Relaxed structures: RaCdSbF

In RaCdSbF, one Sb atom in 8 was replaced by As, Se or Sn. All runs used one cell of 32 atoms, in which the atoms and the lattice relaxed.

RaCdSbF (P4/nmm), relaxed in PBEsol:
{"group": "P4/nmm", "origin": 2, "cell": {"a": 4.634, "c": 9.792}, "sites": [["Cd", "2a", 0.25, 0.75, 0], ["F", "2b", 0.25, 0.75, 0.5], ["Ra", "2c", 0.25, 0.25, 0.3533], ["Sb", "2c", 0.25, 0.25, 0.8179]]}

RaCdSbF (P4/nmm), relaxed in r2SCAN+rVV10+SOC:
{"group": "P4/nmm", "origin": 2, "cell": {"a": 4.669, "c": 9.831}, "sites": [["Cd", "2a", 0.25, 0.75, 0], ["F", "2b", 0.25, 0.75, 0.5], ["Ra", "2c", 0.25, 0.25, 0.355], ["Sb", "2c", 0.25, 0.25, 0.8186]]}

RaCdSbF (P4/nmm), relaxed in HSE12s:
{"group": "P4/nmm", "origin": 2, "cell": {"a": 4.674, "c": 10.108}, "sites": [["Cd", "2a", 0.25, 0.75, 0], ["F", "2b", 0.25, 0.75, 0.5], ["Ra", "2c", 0.25, 0.25, 0.3566], ["Sb", "2c", 0.25, 0.25, 0.8232]]}

RaCdSbF (P4/nmm), relaxed in HSE06:
{"group": "P4/nmm", "origin": 2, "cell": {"a": 4.676, "c": 10.116}, "sites": [["Cd", "2a", 0.25, 0.75, 0], ["F", "2b", 0.25, 0.75, 0.5], ["Ra", "2c", 0.25, 0.25, 0.3552], ["Sb", "2c", 0.25, 0.25, 0.8233]]}

As substituting for Sb in RaCdSbF (P4/nmm), 1 in 8, relaxed in r2SCAN:
{"group": "I4mm", "cell": {"a": 9.336, "c": 19.954}, "sites": [["As", "2a", 0, 0, 0.4132], ["Cd", "8d", 0, 0.2426, 0.4973], ["Cd", "8d", 0, 0.2508, 0.0001], ["F", "8d", 0, 0.247, 0.2499], ["F", "8d", 0, 0.2513, 0.7515], ["Ra", "2a", 0, 0, 0.175], ["Ra", "2a", 0, 0, 0.6801], ["Ra", "4b", 0, 0.5, 0.1779], ["Ra", "8c", 0.2475, 0.2475, 0.3238], ["Sb", "2a", 0, 0, 0.9103], ["Sb", "4b", 0, 0.5, 0.4103], ["Sb", "8c", 0.2482, 0.2482, 0.5887]]}

As substituting for Sb in RaCdSbF (P4/nmm), 1 in 8, relaxed in PBEsol:
{"group": "I4mm", "cell": {"a": 9.221, "c": 19.556}, "sites": [["As", "2a", 0, 0, 0.4114], ["Cd", "8d", 0, 0.243, 0.4974], ["Cd", "8d", 0, 0.2505, 0.0001], ["F", "8d", 0, 0.2473, 0.2499], ["F", "8d", 0, 0.2511, 0.7515], ["Ra", "2a", 0, 0, 0.1743], ["Ra", "2a", 0, 0, 0.6785], ["Ra", "4b", 0, 0.5, 0.1768], ["Ra", "8c", 0.2476, 0.2476, 0.3248], ["Sb", "2a", 0, 0, 0.9088], ["Sb", "4b", 0, 0.5, 0.409], ["Sb", "8c", 0.2483, 0.2483, 0.5902]]}

As substituting for Sb in RaCdSbF (P4/nmm), 1 in 8, relaxed in r2SCAN+rVV10+SOC:
{"group": "I4mm", "cell": {"a": 9.29, "c": 19.639}, "sites": [["As", "2a", 0, 0, 0.4118], ["Cd", "8d", 0, 0.2427, 0.4973], ["Cd", "8d", 0, 0.2506, 0.0001], ["F", "8d", 0, 0.247, 0.2497], ["F", "8d", 0, 0.2515, 0.7516], ["Ra", "2a", 0, 0, 0.1746], ["Ra", "2a", 0, 0, 0.6801], ["Ra", "4b", 0, 0.5, 0.1776], ["Ra", "8c", 0.2472, 0.2472, 0.3242], ["Sb", "2a", 0, 0, 0.9091], ["Sb", "4b", 0, 0.5, 0.4092], ["Sb", "8c", 0.2482, 0.2482, 0.5898]]}

As substituting for Sb in RaCdSbF (P4/nmm), 1 in 8, relaxed in HSE12s:
{"group": "I4mm", "cell": {"a": 9.302, "c": 20.171}, "sites": [["As", "2a", 0, 0, 0.4148], ["Cd", "8d", 0, 0.2433, 0.4973], ["Cd", "8d", 0, 0.2508, 0.0002], ["F", "8d", 0, 0.2472, 0.25], ["F", "8d", 0, 0.2512, 0.7513], ["Ra", "2a", 0, 0, 0.1758], ["Ra", "2a", 0, 0, 0.6805], ["Ra", "4b", 0, 0.5, 0.1784], ["Ra", "8c", 0.2476, 0.2476, 0.3232], ["Sb", "2a", 0, 0, 0.9114], ["Sb", "4b", 0, 0.5, 0.4111], ["Sb", "8c", 0.2483, 0.2483, 0.5877]]}

As substituting for Sb in RaCdSbF (P4/nmm), 1 in 8, relaxed in HSE06:
{"group": "I4mm", "cell": {"a": 9.305, "c": 20.186}, "sites": [["As", "2a", 0, 0, 0.4147], ["Cd", "8d", 0, 0.2431, 0.4973], ["Cd", "8d", 0, 0.2508, 0.0002], ["F", "8d", 0, 0.2472, 0.25], ["F", "8d", 0, 0.2512, 0.7513], ["Ra", "2a", 0, 0, 0.1751], ["Ra", "2a", 0, 0, 0.6799], ["Ra", "4b", 0, 0.5, 0.1778], ["Ra", "8c", 0.2476, 0.2476, 0.3238], ["Sb", "2a", 0, 0, 0.9115], ["Sb", "4b", 0, 0.5, 0.4112], ["Sb", "8c", 0.2482, 0.2482, 0.5876]]}

Se substituting for Sb in RaCdSbF (P4/nmm), 1 in 8, relaxed in r2SCAN:
{"group": "I4mm", "cell": {"a": 9.458, "c": 19.557}, "sites": [["Cd", "8d", 0, 0.2486, 0.9991], ["Cd", "8d", 0, 0.2535, 0.4999], ["F", "8d", 0, 0.246, 0.2502], ["F", "8d", 0, 0.2509, 0.751], ["Ra", "2a", 0, 0, 0.1746], ["Ra", "2a", 0, 0, 0.6792], ["Ra", "4b", 0, 0.5, 0.1786], ["Ra", "8c", 0.2485, 0.2485, 0.3231], ["Sb", "2a", 0, 0, 0.9091], ["Sb", "4b", 0, 0.5, 0.4093], ["Sb", "8c", 0.2483, 0.2483, 0.5884], ["Se", "2a", 0, 0, 0.4145]]}

Se substituting for Sb in RaCdSbF (P4/nmm), 1 in 8, relaxed in PBEsol:
{"group": "I4mm", "cell": {"a": 9.348, "c": 19.121}, "sites": [["Cd", "8d", 0, 0.2485, 0.9991], ["Cd", "8d", 0, 0.2536, 0.4999], ["F", "8d", 0, 0.2457, 0.25], ["F", "8d", 0, 0.251, 0.7511], ["Ra", "2a", 0, 0, 0.173], ["Ra", "2a", 0, 0, 0.6784], ["Ra", "4b", 0, 0.5, 0.1777], ["Ra", "8c", 0.2481, 0.2481, 0.3242], ["Sb", "2a", 0, 0, 0.9069], ["Sb", "4b", 0, 0.5, 0.4076], ["Sb", "8c", 0.2482, 0.2482, 0.5901], ["Se", "2a", 0, 0, 0.414]]}

Se substituting for Sb in RaCdSbF (P4/nmm), 1 in 8, relaxed in r2SCAN+rVV10+SOC:
{"group": "I4mm", "cell": {"a": 9.405, "c": 19.251}, "sites": [["Cd", "8d", 0, 0.2486, 0.999], ["Cd", "8d", 0, 0.2533, 0.4998], ["F", "8d", 0, 0.2457, 0.2502], ["F", "8d", 0, 0.251, 0.751], ["Ra", "2a", 0, 0, 0.1738], ["Ra", "2a", 0, 0, 0.6792], ["Ra", "4b", 0, 0.5, 0.1785], ["Ra", "8c", 0.248, 0.248, 0.3236], ["Sb", "2a", 0, 0, 0.9076], ["Sb", "4b", 0, 0.5, 0.4081], ["Sb", "8c", 0.2484, 0.2484, 0.5896], ["Se", "2a", 0, 0, 0.4128]]}

Se substituting for Sb in RaCdSbF (P4/nmm), 1 in 8, relaxed in HSE06:
{"group": "I4mm", "cell": {"a": 9.442, "c": 19.732}, "sites": [["Cd", "8d", 0, 0.2485, 0.9989], ["Cd", "8d", 0, 0.2549, 0.5003], ["F", "8d", 0, 0.2456, 0.2502], ["F", "8d", 0, 0.251, 0.7508], ["Ra", "2a", 0, 0, 0.1742], ["Ra", "2a", 0, 0, 0.6792], ["Ra", "4b", 0, 0.5, 0.1786], ["Ra", "8c", 0.2487, 0.2487, 0.3233], ["Sb", "2a", 0, 0, 0.9094], ["Sb", "4b", 0, 0.5, 0.4098], ["Sb", "8c", 0.2483, 0.2483, 0.5871], ["Se", "2a", 0, 0, 0.4176]]}

Sn substituting for Sb in RaCdSbF (P4/nmm), 1 in 8, relaxed in r2SCAN:
{"group": "I4mm", "cell": {"a": 9.348, "c": 20.155}, "sites": [["Cd", "8d", 0, 0.2413, 0.4984], ["Cd", "8d", 0, 0.2515, 0.001], ["F", "8d", 0, 0.2495, 0.7496], ["F", "8d", 0, 0.2529, 0.2503], ["Ra", "2a", 0, 0, 0.1802], ["Ra", "2a", 0, 0, 0.6771], ["Ra", "4b", 0, 0.5, 0.177], ["Ra", "8c", 0.2491, 0.2491, 0.8221], ["Sb", "2a", 0, 0, 0.9122], ["Sb", "4b", 0, 0.5, 0.4126], ["Sb", "8c", 0.2494, 0.2494, 0.0897], ["Sn", "2a", 0, 0, 0.4067]]}

Sn substituting for Sb in RaCdSbF (P4/nmm), 1 in 8, relaxed in PBEsol:
{"group": "I4mm", "cell": {"a": 9.233, "c": 19.714}, "sites": [["Cd", "8d", 0, 0.2418, 0.4986], ["Cd", "8d", 0, 0.2513, 0.0008], ["F", "8d", 0, 0.2496, 0.7495], ["F", "8d", 0, 0.253, 0.2504], ["Ra", "2a", 0, 0, 0.1791], ["Ra", "2a", 0, 0, 0.6759], ["Ra", "4b", 0, 0.5, 0.176], ["Ra", "8c", 0.2492, 0.2492, 0.8232], ["Sb", "2a", 0, 0, 0.9102], ["Sb", "4b", 0, 0.5, 0.411], ["Sb", "8c", 0.2493, 0.2493, 0.0912], ["Sn", "2a", 0, 0, 0.4052]]}

Sn substituting for Sb in RaCdSbF (P4/nmm), 1 in 8, relaxed in r2SCAN+rVV10+SOC:
{"group": "I4mm", "cell": {"a": 9.296, "c": 19.859}, "sites": [["Cd", "8d", 0, 0.2417, 0.4985], ["Cd", "8d", 0, 0.2513, 0.0009], ["F", "8d", 0, 0.2495, 0.7495], ["F", "8d", 0, 0.2533, 0.2504], ["Ra", "2a", 0, 0, 0.1806], ["Ra", "2a", 0, 0, 0.6765], ["Ra", "4b", 0, 0.5, 0.1767], ["Ra", "8c", 0.2488, 0.2488, 0.8224], ["Sb", "2a", 0, 0, 0.9109], ["Sb", "4b", 0, 0.5, 0.4113], ["Sb", "8c", 0.2493, 0.2493, 0.0908], ["Sn", "2a", 0, 0, 0.4058]]}

Sn substituting for Sb in RaCdSbF (P4/nmm), 1 in 8, relaxed in HSE06:
{"group": "I4mm", "cell": {"a": 9.309, "c": 20.458}, "sites": [["Cd", "8d", 0, 0.2428, 0.4992], ["Cd", "8d", 0, 0.2511, 0.0008], ["F", "8d", 0, 0.2493, 0.7494], ["F", "8d", 0, 0.2531, 0.2503], ["Ra", "2a", 0, 0, 0.1806], ["Ra", "2a", 0, 0, 0.6765], ["Ra", "4b", 0, 0.5, 0.1768], ["Ra", "8c", 0.2487, 0.2487, 0.8219], ["Sb", "2a", 0, 0, 0.9131], ["Sb", "4b", 0, 0.5, 0.4138], ["Sb", "8c", 0.2493, 0.2493, 0.0885], ["Sn", "2a", 0, 0, 0.4084]]}
